Relaxed point defects in Fe7Ni3 (C2/m)

Each is one defect in a periodic cell, named by the atoms that it adds and removes. Nearby atoms may have rearranged, and its site needn't be the most stable one. Unless it was free, the lattice is the bulk crystal's, which may come from another functional.

One interstitial Ni atom (Fe49Ni22, net moment 154.8 μB), relaxed in r2SCAN with the lattice free:
71
Lattice="6.0689 4.4223 5.5757 8.2458 1.4559 -5.5704 -7.1735 7.3867 0.0092" pbc="T T T"
Ni 3.818 5.785 -5.055
Fe 6.625 2.927 -4.409
Fe 9.314 2.933 -4.001
Fe 2.206 7.293 -3.979
Fe 4.916 4.41 -3.363
Fe 4.892 7.357 -3.41
Fe 4.979 1.55 -3.256
Ni 7.609 4.695 -2.954
Ni 0.432 8.454 -2.994
Ni 0.489 5.867 -2.82
Ni 7.661 7.215 -2.833
Fe 3.236 8.824 -2.27
Fe 3.284 2.978 -2.176
Fe 10.438 4.362 -2.206
Fe 3.276 5.897 -2.237
Ni 8.282 2.863 -1.897
Fe 6.14 8.75 -1.762
Fe 6.008 5.875 -1.654
Fe -1.154 7.35 -1.658
Fe 5.986 2.99 -1.647
Fe -1.179 4.455 -1.642
Fe 1.618 1.478 -1.138
Fe 1.664 4.472 -1.095
Fe 8.809 5.853 -1.114
Fe 1.639 7.375 -1.126
Fe 8.779 8.786 -1.145
Ni 4.584 10.076 -0.674
Ni -2.791 5.983 -0.57
Ni 11.593 5.973 -0.575
Ni 4.431 7.358 -0.612
Ni -2.749 8.832 -0.555
Ni 4.404 4.485 -0.548
Fe 2.38 10.356 -0.245
Fe -0.022 2.975 -0.037
Fe 7.195 4.372 0.018
Fe -0.034 5.916 -0.013
Fe 7.133 7.338 -0.002
Fe 0.012 8.884 0.009
Fe 7.147 10.258 -0.028
Fe 7.128 13.216 -0.015
Ni 2.714 2.944 0.534
Ni 2.711 5.916 0.605
Ni -4.486 7.421 0.552
Ni 9.832 7.368 0.606
Ni 9.86 4.83 0.786
Ni 2.735 8.463 0.775
Fe -1.782 4.457 0.991
Fe 5.334 11.701 0.974
Fe 5.459 2.939 1.072
Fe -1.674 7.397 1.126
Fe 5.452 8.79 1.116
Fe 5.493 5.869 1.154
Fe 1.125 4.424 1.614
Fe 0.973 7.337 1.739
Fe 8.241 8.841 1.655
Fe 8.101 5.944 1.771
Fe 1.095 10.305 1.766
Fe 3.83 4.4 2.218
Fe -3.346 8.845 2.2
Fe 3.766 10.294 2.176
Fe 3.898 7.276 2.333
Ni 6.574 4.27 2.808
Ni 6.583 7.535 2.833
Ni -0.597 8.969 2.813
Fe 2.173 5.86 3.352
Fe 2.21 8.797 3.412
Fe 2.173 11.834 3.37
Fe 5.034 5.861 3.896
Fe -2.28 10.315 3.928
Fe 0.589 10.306 4.498
Ni 3.351 7.244 5.005
